Relaxed point defects in Sr4Al6O12Se (I-43m)

Each is one defect in a periodic cell, named by the atoms that it adds and removes. Nearby atoms may have rearranged, and its site needn't be the most stable one. Unless it was free, the lattice is the bulk crystal's, which may come from another functional.

Sr in place of one Se atom (Al24O48Se3Sr17, charge +3, atomic moments summing to 0.1 μB), loosely relaxed in r2SCAN:
92
Lattice="-9.318 -9.318 0 -9.318 0 -9.318 0 -9.318 -9.318" pbc="T T T"
Sr -9.752 -10.812 -17.146
Sr -16.595 -16.56 -16.718
Sr -12.318 -12.243 -15.696
O -10.625 -10.691 -14.735
O -7.821 -7.83 -14.404
Se -14.087 -13.899 -14.075
Al -11.588 -9.316 -14.079
Al -9.257 -11.617 -14.043
Al -6.981 -9.304 -14.018
Al -9.282 -6.976 -14.012
O -10.699 -7.907 -13.613
O -7.894 -10.705 -13.51
O -9.864 -12.605 -12.765
O -12.499 -9.844 -12.683
O -5.99 -8.899 -12.659
O -8.922 -6.101 -12.551
Sr -6.436 -6.469 -12.158
Sr -12.224 -12.224 -11.943
Al -9.353 -13.932 -11.733
Al -13.877 -9.293 -11.718
Al -4.595 -9.238 -11.683
Al -9.269 -4.639 -11.671
Sr -16.599 -11.244 -11.403
Sr -11.161 -16.682 -11.284
Sr -10.972 -7.481 -11.154
Sr -7.438 -11.04 -11.067
O -7.886 -13.531 -10.878
O -4.251 -7.692 -10.949
O -10.809 -14.245 -10.81
O -14.259 -10.75 -10.795
O -13.437 -7.863 -10.788
O -7.788 -4.26 -10.842
O -5.051 -10.567 -10.675
O -10.673 -5.032 -10.72
O -5.975 -5.979 -9.725
O -12.704 -12.677 -9.631
Al -6.984 -13.929 -9.428
Al -4.642 -11.595 -9.351
Al -4.585 -6.964 -9.398
Al -13.879 -6.931 -9.36
Al -11.66 -14.021 -9.298
Al -14.049 -11.637 -9.3
Se -9.348 -9.373 -9.268
Al -11.591 -4.561 -9.331
Al -6.981 -4.624 -9.343
O -6.128 -12.46 -9.046
O -3.058 -6.249 -8.944
O -6.267 -3.075 -8.921
O -12.498 -5.966 -8.818
O -5.044 -7.97 -8.069
O -7.883 -14.262 -7.96
O -7.918 -5.138 -7.962
O -10.797 -13.581 -7.869
O -14.257 -7.852 -7.901
O -10.646 -3.905 -7.941
O -4.295 -10.877 -7.777
O -13.616 -10.816 -7.835
Sr -7.435 -7.571 -7.609
Sr -11.162 -11.162 -7.476
Al -4.643 -9.305 -7.054
Al -9.334 -13.968 -7.029
Al -14.039 -9.347 -7.015
Al -9.267 -4.601 -7.034
Sr -6.71 -11.997 -6.658
Sr -2.818 -6.438 -6.45
Sr -12.217 -6.699 -6.436
Sr -6.216 -2.905 -6.413
O -6.129 -9.61 -6.19
O -0.341 -6.129 -6.172
O -8.737 -3.099 -6.231
O -6.246 -0.403 -6.24
O -8.991 -12.534 -6.111
O -3.231 -8.881 -6.141
O -12.677 -9.019 -5.996
O -9.861 -5.884 -6.043
O -10.801 -10.787 -5.051
O -7.879 -7.766 -5.116
Al -9.33 -11.62 -4.676
Al -6.982 -9.222 -4.721
Al -9.35 -6.914 -4.715
Al -11.659 -9.346 -4.63
Se -4.575 -4.716 -4.611
O -7.885 -10.683 -4.382
O -10.804 -7.839 -4.401
O -6.055 -8.915 -3.257
O -9.003 -6.149 -3.18
O -0.332 -3.158 -3.193
O -3.076 -0.377 -3.093
Sr -6.472 -6.431 -2.902
Sr -2.812 -2.869 -2.903
O -3.232 -3.188 -0.471
O -6.059 -6.076 -0.417

Sr in place of one Se atom (Al24O48Se3Sr17, charge +1, atomic moments summing to 0.2 μB), loosely relaxed in r2SCAN:
92
Lattice="-9.318 -9.318 0 -9.318 0 -9.318 0 -9.318 -9.318" pbc="T T T"
Sr -9.85 -10.673 -17.334
Sr -16.778 -16.705 -16.853
Sr -12.229 -12.211 -15.718
O -10.682 -10.693 -14.636
O -7.804 -7.816 -14.423
Se -14.02 -13.885 -14.055
Al -9.268 -11.597 -14.053
Al -11.608 -9.3 -14.03
Al -6.981 -9.29 -13.987
Al -9.266 -6.976 -13.988
O -10.695 -7.894 -13.61
O -7.927 -10.669 -13.485
O -9.834 -12.601 -12.754
O -12.451 -9.786 -12.578
O -6.05 -8.876 -12.578
O -8.897 -6.158 -12.495
Sr -6.429 -6.447 -12.207
Sr -12.16 -12.175 -11.987
Al -9.343 -13.938 -11.728
Al -13.898 -9.294 -11.696
Al -4.608 -9.228 -11.668
Al -9.262 -4.668 -11.666
Sr -16.676 -11.191 -11.277
Sr -11.043 -16.766 -11.154
Sr -7.465 -11.012 -11.053
Sr -11.002 -7.513 -11.149
O -4.182 -7.7 -10.94
O -7.774 -4.272 -10.853
O -10.795 -14.288 -10.814
O -7.904 -13.502 -10.844
O -14.292 -10.758 -10.803
O -13.479 -7.861 -10.768
O -10.689 -5.051 -10.737
O -5.072 -10.543 -10.638
O -6.142 -6.182 -9.751
O -12.476 -12.469 -9.648
Al -6.995 -13.929 -9.407
Al -4.63 -6.978 -9.415
Al -6.971 -4.701 -9.366
Al -11.635 -13.957 -9.318
Al -13.964 -11.631 -9.325
Al -4.653 -11.599 -9.343
Se -9.358 -9.346 -9.277
Al -13.923 -6.938 -9.339
Al -11.617 -4.589 -9.348
O -6.139 -12.459 -9.024
O -6.004 -3.322 -8.954
O -3.253 -6.041 -8.94
O -12.51 -6.005 -8.833
O -5.016 -7.988 -8.061
O -7.913 -5.119 -7.952
O -7.855 -14.294 -7.926
O -10.76 -13.593 -7.873
O -13.623 -10.779 -7.855
O -14.328 -7.837 -7.88
O -10.692 -3.979 -7.949
O -4.296 -10.887 -7.766
Sr -7.437 -7.574 -7.637
Sr -11.151 -11.151 -7.509
Al -9.304 -13.946 -7.013
Al -14.026 -9.322 -7.005
Al -4.667 -9.323 -7.032
Al -9.28 -4.58 -7.041
Sr -6.653 -12.041 -6.628
Sr -2.76 -6.492 -6.54
Sr -6.275 -2.885 -6.526
Sr -12.196 -6.659 -6.45
O -8.958 -12.472 -6.156
O -6.179 -9.639 -6.214
O -8.782 -3.089 -6.229
O -12.605 -8.98 -6.06
O -0.337 -6.033 -6.068
O -6.148 -0.427 -6.126
O -3.334 -8.887 -6.027
O -9.851 -5.887 -6.043
O -10.793 -10.785 -5.054
O -7.885 -7.778 -5.132
Al -9.317 -11.617 -4.684
Al -6.995 -9.236 -4.722
Al -9.346 -6.916 -4.707
Se -4.583 -4.705 -4.7
Al -11.651 -9.336 -4.646
O -7.889 -10.684 -4.327
O -10.784 -7.849 -4.348
O -6.015 -8.89 -3.307
O -0.342 -3.247 -3.268
O -8.946 -6.123 -3.203
O -3.172 -0.426 -3.182
Sr -6.451 -6.444 -2.911
Sr -2.791 -2.875 -2.927
O -3.283 -3.234 -0.498
O -6.063 -6.052 -0.447

Sr in place of one Se atom (Al24O48Se3Sr17, charge -1, atomic moments summing to 0.6 μB), loosely relaxed in r2SCAN:
92
Lattice="-9.318 -9.318 0 -9.318 0 -9.318 0 -9.318 -9.318" pbc="T T T"
Sr -16.868 -16.899 -17.023
Sr -12.075 -12.045 -15.825
O -7.77 -7.765 -14.511
O -10.841 -10.852 -14.231
Se -13.84 -13.757 -14.075
Al -6.968 -9.231 -14.003
Al -9.239 -6.969 -14.014
Al -9.287 -11.609 -13.919
Al -11.622 -9.307 -13.943
O -7.927 -10.611 -13.553
O -10.651 -7.915 -13.649
O -6.119 -8.795 -12.541
O -8.861 -6.221 -12.476
O -9.629 -12.4 -12.4
O -12.387 -9.603 -12.405
Sr -6.402 -6.385 -12.226
Sr -12.046 -12.022 -12.002
Al -4.667 -9.24 -11.682
Al -9.274 -4.714 -11.69
Al -9.316 -13.935 -11.647
Al -13.909 -9.247 -11.63
Sr -11.005 -16.789 -11.159
Sr -16.701 -11.085 -11.198
Sr -11.009 -7.583 -11.182
Sr -7.545 -11.105 -11.121
O -4.177 -7.77 -10.87
O -7.807 -4.253 -10.859
O -10.795 -14.328 -10.81
O -7.856 -13.613 -10.76
O -14.28 -10.749 -10.811
O -10.707 -5.101 -10.756
O -5.117 -10.618 -10.711
O -13.479 -7.839 -10.689
O -6.155 -6.177 -9.774
O -12.431 -12.434 -9.675
Al -4.645 -11.597 -9.368
Al -4.643 -6.97 -9.387
Al -6.969 -4.68 -9.384
Al -11.601 -4.59 -9.362
Al -6.962 -13.991 -9.32
Al -11.633 -13.943 -9.329
Al -13.936 -11.63 -9.344
Se -9.304 -9.343 -9.298
Al -13.926 -6.931 -9.276
O -6.053 -12.544 -8.981
O -5.976 -3.319 -8.991
O -3.315 -5.968 -8.911
Sr -10.314 -1.377 -8.95
O -12.56 -5.93 -8.803
O -5.021 -7.909 -7.969
O -10.647 -4.025 -7.98
O -10.713 -13.565 -7.918
O -13.594 -10.759 -7.891
O -7.86 -5.047 -7.924
O -7.813 -14.353 -7.841
O -4.324 -10.826 -7.818
O -14.31 -7.816 -7.812
Sr -7.484 -7.538 -7.579
Sr -11.117 -11.124 -7.523
Al -9.291 -13.941 -7.007
Al -13.963 -9.325 -7
Al -4.693 -9.307 -7.01
Al -9.284 -4.629 -7.025
Sr -6.591 -12.075 -6.594
Sr -6.481 -2.807 -6.581
Sr -12.21 -6.628 -6.452
Sr -2.776 -6.551 -6.545
O -8.932 -12.42 -6.224
O -6.215 -9.649 -6.224
O -12.464 -8.992 -6.175
O -9.801 -6.097 -6.225
O -0.419 -5.956 -6.005
O -6.012 -0.43 -6.034
O -3.396 -8.975 -5.919
O -8.903 -3.339 -5.927
O -7.915 -7.848 -5.083
O -10.749 -10.772 -5.034
Al -9.284 -11.646 -4.7
Al -11.638 -9.326 -4.677
Al -6.989 -9.283 -4.698
Al -9.366 -6.942 -4.743
Se -4.694 -4.697 -4.703
O -7.817 -10.779 -4.31
O -10.83 -7.814 -4.334
O -0.393 -3.418 -3.426
O -5.974 -8.891 -3.323
O -8.978 -5.984 -3.345
O -3.332 -0.436 -3.342
Sr -2.776 -2.833 -3.018
Sr -6.558 -6.481 -2.834
O -3.149 -3.11 -0.458
O -6.064 -6.1 -0.401

Al in place of one O atom (Al25O47Se4Sr16, charge +1), loosely relaxed in r2SCAN:
92
Lattice="-9.318 -9.318 0 -9.318 0 -9.318 0 -9.318 -9.318" pbc="T T T"
Sr -11.06 -11.061 -17.275
Sr -16.935 -16.935 -17.205
Al -9.378 -9.38 -15.047
O -10.736 -10.736 -14.621
Al -9.399 -11.759 -13.995
Al -11.759 -9.4 -13.993
Al -7.043 -9.02 -13.978
Al -9.019 -7.044 -13.978
Se -13.923 -13.922 -13.829
O -8.266 -10.385 -13.799
O -10.383 -8.269 -13.8
O -9.751 -12.426 -12.462
O -12.425 -9.753 -12.462
O -6.272 -8.939 -12.421
O -8.939 -6.273 -12.422
Sr -6.387 -6.388 -12.026
Sr -12.215 -12.215 -11.903
Al -9.303 -13.899 -11.598
Al -13.898 -9.303 -11.597
Al -4.737 -9.329 -11.641
Al -9.329 -4.739 -11.641
Sr -11.21 -16.711 -11.176
Sr -16.709 -11.212 -11.177
Sr -7.591 -10.972 -11.159
Sr -10.969 -7.595 -11.158
O -7.849 -13.438 -10.754
O -13.434 -7.852 -10.75
O -4.328 -7.856 -10.794
O -7.855 -4.33 -10.794
O -10.76 -14.264 -10.708
O -14.263 -10.761 -10.709
O -5.14 -10.76 -10.722
O -10.758 -5.143 -10.721
O -5.922 -5.923 -9.711
O -12.613 -12.613 -9.523
Al -6.959 -13.975 -9.342
Al -4.64 -11.641 -9.3
Se -9.375 -9.374 -9.257
Al -13.974 -6.96 -9.34
Al -4.629 -6.994 -9.298
Al -11.64 -4.641 -9.3
Al -6.993 -4.63 -9.298
Al -11.637 -14.023 -9.219
Al -14.023 -11.637 -9.219
O -3.105 -6.232 -8.901
O -6.231 -3.107 -8.901
O -5.985 -12.63 -8.81
O -12.63 -5.984 -8.808
O -7.926 -14.457 -7.966
O -14.456 -7.925 -7.964
O -4.19 -10.684 -7.896
O -5.151 -7.884 -7.909
O -7.883 -5.153 -7.911
O -10.682 -4.19 -7.896
O -10.79 -13.655 -7.745
O -13.655 -10.79 -7.746
Sr -11.166 -11.166 -7.44
Sr -7.574 -7.576 -7.439
Al -9.263 -13.99 -6.957
Al -13.989 -9.264 -6.957
Al -4.702 -9.284 -6.987
Al -9.283 -4.703 -6.988
Sr -6.415 -12.179 -6.417
Sr -12.178 -6.418 -6.417
Sr -2.754 -6.393 -6.438
Sr -6.392 -2.754 -6.44
O -8.861 -12.506 -6.138
O -6.147 -9.731 -6.118
O -12.503 -8.863 -6.141
O -9.729 -6.149 -6.12
O -3.375 -8.772 -5.964
O -0.294 -6.063 -5.96
O -8.772 -3.376 -5.966
O -6.06 -0.296 -5.958
O -10.752 -10.753 -5.015
O -7.864 -7.865 -4.957
Al -9.296 -11.667 -4.663
Al -11.666 -9.298 -4.664
Se -4.641 -4.639 -4.674
Al -6.973 -9.336 -4.627
Al -9.335 -6.975 -4.628
O -7.847 -10.793 -4.233
O -10.794 -7.847 -4.234
O -0.404 -3.355 -3.3
O -3.355 -0.405 -3.302
O -5.989 -8.945 -3.235
O -8.947 -5.99 -3.235
Sr -6.479 -6.479 -2.95
Sr -2.815 -2.815 -2.895
Se -9.315 -9.308 -0.54
O -6.124 -6.126 -0.51
O -3.14 -3.141 -0.421

Al in place of one O atom (Al25O47Se4Sr16, charge +3), relaxed in r2SCAN:
92
Lattice="-9.318 -9.318 0 -9.318 0 -9.318 0 -9.318 -9.318" pbc="T T T"
Se -9.293 -9.291 -17.413
Sr -11.38 -11.387 -16.925
Sr -16.534 -16.543 -16.817
Al -9.378 -9.377 -15.031
O -10.681 -10.681 -14.636
Se -13.938 -13.938 -14.052
Al -9.393 -11.797 -14.03
O -8.225 -10.419 -14.005
Al -11.797 -9.395 -14.03
Al -7.013 -9.066 -13.989
O -10.417 -8.229 -13.992
Al -9.067 -7.013 -13.994
O -9.779 -12.421 -12.498
O -12.424 -9.781 -12.499
O -8.873 -6.289 -12.45
O -6.297 -8.874 -12.442
Sr -6.297 -6.294 -12.033
Sr -12.28 -12.279 -11.945
Al -4.744 -9.276 -11.679
Al -9.28 -4.745 -11.674
Al -9.344 -13.905 -11.639
Al -13.904 -9.338 -11.635
Sr -11.211 -16.692 -11.13
Sr -16.699 -11.216 -11.123
Sr -7.559 -11.026 -11.012
Sr -11.006 -7.58 -11.041
O -7.884 -13.474 -10.811
O -5.131 -10.703 -10.774
O -13.456 -7.879 -10.811
O -4.312 -7.803 -10.842
O -10.708 -5.151 -10.774
O -7.806 -4.32 -10.834
O -10.804 -14.268 -10.747
O -14.272 -10.797 -10.741
O -5.835 -5.838 -9.739
O -12.655 -12.653 -9.548
Al -6.973 -13.967 -9.419
Al -4.643 -11.623 -9.393
Al -13.963 -6.972 -9.421
Al -11.623 -4.646 -9.395
Al -4.617 -6.982 -9.314
Al -6.978 -4.622 -9.31
Al -11.651 -14.032 -9.232
Al -14.034 -11.651 -9.23
Se -9.394 -9.397 -9.22
O -6.018 -12.589 -9.008
O -12.612 -5.994 -8.987
O -3.056 -6.283 -8.921
O -6.285 -3.057 -8.923
O -5.183 -7.909 -7.97
O -7.897 -5.19 -7.961
O -7.848 -14.256 -7.935
O -4.355 -10.751 -7.895
O -14.254 -7.86 -7.945
O -10.736 -4.356 -7.906
O -10.783 -13.659 -7.773
O -13.665 -10.793 -7.764
Sr -11.173 -11.172 -7.41
Sr -7.595 -7.602 -7.422
Al -9.257 -13.905 -6.973
Al -13.901 -9.26 -6.975
Al -4.782 -9.296 -7.015
Al -9.29 -4.787 -7.017
Sr -6.446 -12.161 -6.59
Sr -12.16 -6.447 -6.59
Sr -2.72 -6.432 -6.478
Sr -6.435 -2.715 -6.481
O -12.416 -8.892 -6.152
O -8.886 -12.429 -6.134
O -6.216 -9.727 -6.118
O -9.726 -6.222 -6.123
O -3.409 -8.848 -6.03
O -0.175 -6.028 -6.013
O -8.852 -3.411 -6.03
O -6.023 -0.16 -6.009
O -10.817 -10.821 -4.965
O -7.82 -7.822 -4.93
Se -4.644 -4.637 -4.787
Al -9.314 -11.649 -4.633
Al -11.648 -9.317 -4.644
Al -6.998 -9.329 -4.607
Al -9.33 -7.003 -4.613
O -7.945 -10.705 -4.12
O -10.705 -7.951 -4.125
O -0.399 -3.339 -3.27
O -3.355 -0.399 -3.295
O -6.033 -8.963 -3.197
O -8.974 -6.035 -3.201
Sr -6.461 -6.453 -3.023
Sr -2.867 -2.857 -3.018
O -6.18 -6.182 -0.458
O -3.106 -3.108 -0.429

Al in place of one O atom (Al25O47Se4Sr16, charge +5), loosely relaxed in r2SCAN:
92
Lattice="-9.318 -9.318 0 -9.318 0 -9.318 0 -9.318 -9.318" pbc="T T T"
Sr -17.447 -17.452 -17.042
Sr -11.232 -11.226 -16.794
Al -15.235 -15.24 -16.376
O -6.432 -9.438 -15.513
O -9.418 -6.434 -15.51
Se -14.275 -14.272 -14.602
O -10.727 -10.725 -14.353
Al -9.321 -11.648 -13.937
Al -11.653 -9.319 -13.941
Al -6.745 -9.616 -13.848
Al -9.616 -6.745 -13.846
O -7.886 -10.757 -13.422
O -10.777 -7.872 -13.435
O -6.059 -8.732 -12.601
O -8.74 -6.074 -12.586
O -9.711 -12.515 -12.486
O -12.513 -9.709 -12.486
Sr -12.096 -12.096 -11.979
Sr -6.356 -6.356 -11.994
Al -9.445 -13.992 -11.603
Al -13.989 -9.443 -11.602
Al -4.685 -9.29 -11.595
Al -9.294 -4.688 -11.59
Sr -11.186 -16.853 -11.21
Sr -16.847 -11.185 -11.206
O -11.019 -14.318 -10.913
Sr -7.716 -11.143 -10.892
O -14.31 -11.018 -10.913
Sr -11.14 -7.714 -10.897
O -4.3 -7.813 -10.765
O -7.814 -4.297 -10.768
O -5.203 -10.71 -10.717
O -10.711 -5.203 -10.705
O -8.194 -13.551 -10.475
O -13.547 -8.191 -10.476
O -6.138 -6.135 -9.634
Al -6.98 -14.015 -9.39
O -12.42 -12.425 -9.44
Al -14.016 -6.98 -9.388
Al -11.615 -13.987 -9.305
Al -4.698 -11.651 -9.316
Al -13.98 -11.617 -9.306
Al -4.663 -6.979 -9.279
Al -11.655 -4.695 -9.308
Al -6.98 -4.659 -9.282
Se -9.345 -9.347 -9
O -6.126 -12.604 -8.881
O -12.615 -6.118 -8.868
O -3.256 -6.045 -8.898
O -6.044 -3.252 -8.905
O -10.483 -13.827 -7.98
O -13.816 -10.487 -7.981
O -4.367 -10.772 -7.836
O -4.985 -7.814 -7.794
O -7.815 -4.977 -7.797
O -10.775 -4.36 -7.828
O -7.486 -14.71 -7.717
O -14.714 -7.495 -7.717
Sr -11.225 -11.232 -7.505
Sr -7.453 -7.446 -7.395
Al -9.135 -14.167 -6.975
Al -4.62 -9.287 -6.952
Al -14.164 -9.142 -6.974
Al -9.286 -4.613 -6.949
Sr -6.612 -11.811 -6.555
Sr -6.486 -3.029 -6.556
Sr -11.808 -6.611 -6.55
Sr -3.034 -6.485 -6.549
O -3.151 -8.906 -6.096
O -8.902 -3.147 -6.089
O -8.869 -12.744 -6.042
O -6.043 -9.577 -6.002
O -12.748 -8.867 -6.036
O -9.57 -6.043 -6.004
O -10.803 -10.804 -5.088
O -7.806 -7.809 -4.914
Al -9.349 -11.714 -4.68
Al -11.711 -9.348 -4.68
Se -4.596 -4.593 -4.695
Al -6.992 -9.304 -4.574
Al -9.299 -6.992 -4.576
O -7.891 -10.79 -4.358
O -10.786 -7.889 -4.364
O -0.403 -3.293 -3.225
O -3.281 -0.396 -3.218
O -6.137 -8.971 -3.086
Sr -6.484 -6.485 -3.057
O -8.968 -6.138 -3.088
Sr -2.819 -2.817 -2.82
O -6.047 -6.048 -0.607
O -3.251 -3.249 -0.375
Se -0.33 -0.333 -0.269

Al in place of one O atom (Al25O47Se4Sr16, charge -1), loosely relaxed in r2SCAN:
92
Lattice="-9.318 -9.318 0 -9.318 0 -9.318 0 -9.318 -9.318" pbc="T T T"
Sr -16.921 -16.922 -17.232
Sr -10.916 -10.913 -16.927
Al -9.04 -9.044 -15.18
O -10.258 -10.261 -14.204
Al -6.854 -9.573 -14.02
Al -9.574 -6.857 -14.024
Se -14.052 -14.054 -13.921
Al -9.174 -11.634 -13.865
Al -11.631 -9.176 -13.869
O -7.536 -11.161 -13.447
O -11.162 -7.538 -13.449
O -9.83 -12.466 -12.486
O -12.466 -9.83 -12.491
O -6.194 -8.911 -12.513
O -8.913 -6.193 -12.518
Sr -12.278 -12.276 -12.122
Sr -6.532 -6.53 -12.034
Al -9.352 -13.94 -11.661
Al -13.938 -9.351 -11.662
Al -4.721 -9.296 -11.655
Al -9.297 -4.722 -11.656
Sr -11.237 -16.813 -11.193
Sr -16.805 -11.238 -11.192
Sr -7.477 -11.132 -11.008
Sr -11.125 -7.483 -11.009
O -10.806 -14.408 -10.821
O -14.401 -10.806 -10.821
O -4.346 -7.836 -10.759
O -7.831 -4.348 -10.768
O -7.943 -13.579 -10.696
O -5.085 -10.712 -10.71
O -13.572 -7.944 -10.695
O -10.701 -5.096 -10.697
O -12.74 -12.741 -9.826
O -6.071 -6.071 -9.552
Al -11.656 -14.003 -9.343
Al -7.039 -14.009 -9.27
Al -14.001 -11.657 -9.343
Al -4.639 -11.685 -9.337
Se -9.205 -9.203 -9.29
Al -14.006 -7.043 -9.268
Al -4.621 -6.994 -9.255
Al -11.681 -4.644 -9.332
Al -6.994 -4.62 -9.26
O -6.089 -12.585 -8.901
O -3.135 -6.165 -8.861
O -12.586 -6.09 -8.895
O -6.166 -3.133 -8.866
O -10.687 -13.374 -8.055
O -13.376 -10.692 -8.05
O -4.166 -10.822 -7.898
O -10.826 -4.165 -7.889
O -7.958 -14.426 -7.829
O -14.43 -7.964 -7.83
O -4.993 -7.924 -7.828
O -7.926 -4.988 -7.835
Sr -10.973 -10.973 -7.494
Sr -7.446 -7.438 -7.505
Al -9.391 -13.838 -6.985
Al -13.837 -9.392 -6.983
Al -4.628 -9.409 -6.984
Al -9.408 -4.628 -6.984
Sr -6.449 -12.208 -6.462
Sr -12.201 -6.447 -6.46
Sr -2.92 -6.555 -6.366
Sr -6.553 -2.916 -6.37
O -8.893 -12.33 -6.232
O -12.327 -8.891 -6.236
O -6.107 -9.783 -6.141
O -9.771 -6.115 -6.15
O -3.218 -9.086 -6.026
O -9.08 -3.225 -6.019
O -0.745 -5.564 -5.788
O -5.555 -0.746 -5.777
O -7.883 -7.887 -5.081
O -10.772 -10.77 -4.977
Al -9.291 -11.64 -4.67
Al -11.639 -9.288 -4.674
Al -6.965 -9.325 -4.689
Al -9.321 -6.967 -4.692
Se -4.744 -4.74 -4.631
O -7.838 -10.769 -4.254
O -10.769 -7.833 -4.259
O -5.986 -8.882 -3.319
O -8.883 -5.985 -3.323
O -0.34 -3.287 -3.261
O -3.286 -0.329 -3.263
Sr -2.835 -2.825 -2.988
Sr -6.492 -6.491 -2.851
Se -9.353 -9.336 -0.56
O -3.274 -3.28 -0.577
O -6.165 -6.168 -0.354

Al in place of one O atom (Al25O47Se4Sr16, charge -3), relaxed in r2SCAN:
92
Lattice="-9.318 -9.318 0 -9.318 0 -9.318 0 -9.318 -9.318" pbc="T T T"
Sr -16.978 -16.976 -17.647
Sr -11.16 -11.163 -16.82
Al -15.992 -15.998 -14.991
O -10.811 -10.811 -14.375
Al -6.849 -9.116 -14.064
Al -9.115 -6.856 -14.069
Al -9.283 -11.577 -14.029
Al -11.577 -9.285 -14.028
O -7.918 -10.569 -13.726
O -10.566 -7.924 -13.722
Se -13.657 -13.654 -13.528
O -9.557 -12.458 -12.532
O -12.46 -9.559 -12.531
O -6.3 -9.022 -12.324
O -9.021 -6.297 -12.333
Sr -11.925 -11.926 -11.99
Sr -6.463 -6.462 -12.018
Al -9.215 -13.943 -11.664
Al -13.945 -9.216 -11.664
Al -4.753 -9.36 -11.609
Al -9.361 -4.752 -11.61
Sr -7.529 -11.018 -11.315
Sr -11.017 -7.531 -11.314
Sr -11.226 -16.721 -11.142
Sr -16.727 -11.225 -11.139
O -7.674 -13.564 -10.918
O -13.564 -7.676 -10.916
O -10.632 -14.292 -10.698
O -5.087 -10.813 -10.68
O -14.299 -10.632 -10.698
O -4.313 -7.906 -10.729
O -10.814 -5.092 -10.681
O -7.907 -4.314 -10.728
O -12.642 -12.639 -9.774
O -6.038 -6.038 -9.568
Se -9.353 -9.355 -9.419
Al -11.642 -13.976 -9.297
Al -7.062 -13.988 -9.322
Al -13.98 -11.641 -9.297
Al -13.988 -7.064 -9.32
Al -4.639 -7.018 -9.264
Al -7.019 -4.64 -9.262
Al -4.75 -11.734 -9.236
Al -11.733 -4.752 -9.237
O -3.132 -6.187 -8.943
O -6.189 -3.133 -8.94
O -6.164 -12.623 -8.71
O -12.623 -6.164 -8.709
O -8.359 -14.506 -8.289
O -14.508 -8.356 -8.283
O -5.114 -7.94 -7.864
O -7.941 -5.119 -7.864
O -10.802 -4.24 -7.851
O -10.923 -13.491 -7.796
O -13.495 -10.921 -7.796
O -4.239 -10.803 -7.849
Sr -7.561 -7.563 -7.541
Sr -11.072 -11.069 -7.439
Al -9.404 -13.953 -6.997
Al -13.951 -9.403 -6.993
Al -4.68 -9.372 -6.96
Al -9.372 -4.681 -6.96
Sr -2.863 -6.416 -6.382
Sr -6.416 -2.856 -6.378
O -8.9 -12.435 -6.229
Sr -6.38 -12.414 -6.204
O -12.429 -8.899 -6.233
Sr -12.415 -6.378 -6.203
O -6.109 -9.81 -6.07
O -3.239 -8.902 -6.098
O -9.813 -6.108 -6.069
O -8.903 -3.239 -6.1
O -0.699 -5.755 -5.822
O -5.737 -0.701 -5.805
O -7.996 -7.995 -5.116
O -10.743 -10.743 -4.982
Al -9.317 -11.715 -4.676
Al -7.023 -9.377 -4.656
Al -11.716 -9.316 -4.677
Al -9.378 -7.022 -4.655
Se -4.655 -4.653 -4.588
O -7.858 -10.851 -4.211
O -10.852 -7.857 -4.211
O -0.421 -3.364 -3.283
O -3.366 -0.42 -3.286
O -6.097 -8.901 -3.25
O -8.904 -6.098 -3.247
Sr -6.407 -6.407 -2.827
Sr -2.814 -2.81 -2.751
O -6.13 -6.13 -0.36
O -3.356 -3.357 -0.368
Se -0.344 -0.343 -0.439

Al in place of one O atom (Al25O47Se4Sr16, charge +2, atomic moments summing to 0.4 μB), loosely relaxed in r2SCAN:
92
Lattice="-9.318 -9.318 0 -9.318 0 -9.318 0 -9.318 -9.318" pbc="T T T"
Sr -16.848 -16.849 -17.153
Sr -11.125 -11.127 -17.213
Al -9.345 -9.347 -14.832
O -10.661 -10.662 -14.65
Al -9.389 -11.795 -14.007
Al -11.794 -9.39 -14.006
Al -6.985 -9.087 -13.974
Al -9.086 -6.986 -13.975
Se -13.926 -13.924 -13.922
O -8.24 -10.414 -13.78
O -10.413 -8.241 -13.781
O -9.795 -12.453 -12.496
O -12.453 -9.798 -12.497
O -6.245 -8.887 -12.441
O -8.885 -6.245 -12.442
Sr -6.334 -6.335 -12.02
Sr -12.267 -12.268 -11.925
Al -9.324 -13.913 -11.613
Al -13.913 -9.325 -11.613
Al -4.719 -9.307 -11.642
Al -9.307 -4.72 -11.641
Sr -11.165 -16.749 -11.132
Sr -16.747 -11.168 -11.132
Sr -7.58 -10.998 -11.076
Sr -11 -7.578 -11.081
O -7.872 -13.447 -10.77
O -13.445 -7.875 -10.767
O -4.304 -7.84 -10.799
O -7.839 -4.306 -10.798
O -10.774 -14.283 -10.721
O -14.282 -10.776 -10.721
O -5.141 -10.735 -10.732
O -10.735 -5.142 -10.732
O -5.895 -5.897 -9.722
O -12.631 -12.631 -9.551
Al -6.971 -13.97 -9.362
Al -13.969 -6.972 -9.361
Al -4.645 -11.636 -9.323
Al -4.621 -6.986 -9.304
Al -11.635 -4.647 -9.323
Al -6.985 -4.623 -9.304
Al -11.642 -14.024 -9.232
Al -14.024 -11.643 -9.232
Se -9.366 -9.374 -9.241
O -6.016 -12.601 -8.87
O -3.096 -6.237 -8.898
O -12.602 -6.015 -8.868
O -6.236 -3.098 -8.897
O -7.917 -14.417 -7.962
O -14.417 -7.917 -7.96
O -4.223 -10.701 -7.896
O -5.154 -7.874 -7.916
O -7.873 -5.156 -7.916
O -10.699 -4.223 -7.898
O -10.801 -13.638 -7.759
O -13.638 -10.801 -7.759
Sr -11.156 -11.155 -7.439
Sr -7.578 -7.579 -7.432
Al -9.276 -13.968 -6.976
Al -13.967 -9.278 -6.975
Al -4.716 -9.283 -7.004
Al -9.281 -4.718 -7.005
Sr -6.431 -12.168 -6.459
Sr -12.165 -6.436 -6.462
Sr -2.801 -6.369 -6.466
Sr -6.368 -2.802 -6.468
O -8.872 -12.502 -6.131
O -6.148 -9.725 -6.112
O -12.5 -8.875 -6.132
O -9.723 -6.149 -6.113
O -3.349 -8.785 -6.02
O -0.3 -6.073 -6.008
O -8.784 -3.35 -6.02
O -6.07 -0.302 -6.005
O -10.763 -10.765 -5.01
O -7.863 -7.863 -4.96
Al -9.301 -11.662 -4.655
Al -11.661 -9.302 -4.656
Se -4.645 -4.64 -4.662
Al -6.981 -9.336 -4.624
Al -9.336 -6.983 -4.625
O -7.868 -10.776 -4.207
O -10.777 -7.868 -4.208
O -0.411 -3.341 -3.289
O -3.342 -0.413 -3.291
O -6.009 -8.944 -3.226
O -8.945 -6.01 -3.226
Sr -6.492 -6.493 -2.946
Sr -2.822 -2.823 -2.914
O -6.14 -6.141 -0.484
O -3.141 -3.142 -0.419
Se -9.327 -9.32 -0.232
